Relaxed crystal structures

Mg3FeO4 (C2/m), relaxed in r2SCAN+U:
{"group": "C2/m", "cell": {"a": 5.152, "b": 3.009, "c": 10.061, "beta": 101.45}, "sites": [["Mg", "2a", 0, 0, 0], ["Mg", "4i", 0.2399, 0, 0.7542], ["Fe", "2d", 0, 0.5, 0.5], ["O", "4i", 0.1427, 0, 0.3656], ["O", "4i", 0.3804, 0, 0.1228]]}

MgFe3O2(PO4)2 (C2), relaxed in r2SCAN+U:
{"group": "C2", "cell": {"a": 7.588, "b": 7.593, "c": 12.346, "beta": 89.18}, "sites": [["Fe", "4c", 0.8742, 0.5, 0.1262], ["Fe", "4c", 0.6242, 0.2498, 0.1266], ["Fe", "4c", 0.624, 0.4973, 0.3763], ["Mg", "4c", 0.874, 0.2475, 0.3765], ["P", "2a", 0, 0.1241, 0], ["P", "2b", 0, 0.6214, 0.5], ["P", "4c", 0.7476, 0.8744, 0.2529], ["O", "2a", 0, 0.6128, 0], ["O", "2b", 0, 0.1055, 0.5], ["O", "4c", 0.745, 0.3886, 0.2525], ["O", "4c", 0.8889, 0.2423, 0.075], ["O", "4c", 0.8603, 0.7566, 0.1786], ["O", "4c", 0.6328, 0.755, 0.3254], ["O", "4c", 0.616, 0.2404, 0.428], ["O", "4c", 0.1264, 0.0041, 0.0615], ["O", "4c", 0.6227, 0.9947, 0.1901], ["O", "4c", 0.8723, 0.9949, 0.3156], ["O", "4c", 0.3764, 0.0006, 0.4363]]}

Fe2O(AsO4) (P21/c), relaxed in r2SCAN+U:
{"group": "P2_1/c", "cell": {"a": 6.007, "b": 8.477, "c": 10.259, "beta": 125.37}, "sites": [["Fe", "4e", 0.1398, 0.1512, 0.1329], ["Fe", "4e", 0.2453, 0.5014, 0.006], ["As", "4e", 0.2403, 0.7429, 0.7481], ["O", "4e", 0.0064, 0.1412, 0.2695], ["O", "4e", 0.0904, 0.1436, 0.5798], ["O", "4e", 0.1071, 0.5979, 0.6065], ["O", "4e", 0.4143, 0.6493, 0.9254], ["O", "4e", 0.4555, 0.6395, 0.2347]]}
